Relaxed crystal structures

CuCrSe2 (R3m), relaxed in r2SCAN:
{"group": "R3m", "cell": {"a": 7.491, "c": 18.4}, "sites": [["Cu", "3a", 0, 0, 0.875], ["Cu", "9b", 0.886, 0.114, 0.1519], ["Cr", "3a", 0, 0, 0.5033], ["Cr", "9b", 0.1686, 0.8314, 0.3352], ["Se", "3a", 0, 0, 0.263], ["Se", "3a", 0, 0, 0.7435], ["Se", "9b", 0.182, 0.818, 0.0842], ["Se", "9b", 0.8229, 0.1771, 0.9216]]}

AgCrSe2 (R3m), relaxed in r2SCAN:
{"group": "R3m", "cell": {"a": 7.738, "c": 18.92}, "sites": [["Ag", "3a", 0, 0, 0.875], ["Ag", "9b", 0.867, 0.133, 0.1511], ["Cr", "3a", 0, 0, 0.4926], ["Cr", "9b", 0.1678, 0.8322, 0.3283], ["Se", "3a", 0, 0, 0.2623], ["Se", "3a", 0, 0, 0.7311], ["Se", "9b", 0.1872, 0.8128, 0.073], ["Se", "9b", 0.8131, 0.1869, 0.9158]]}
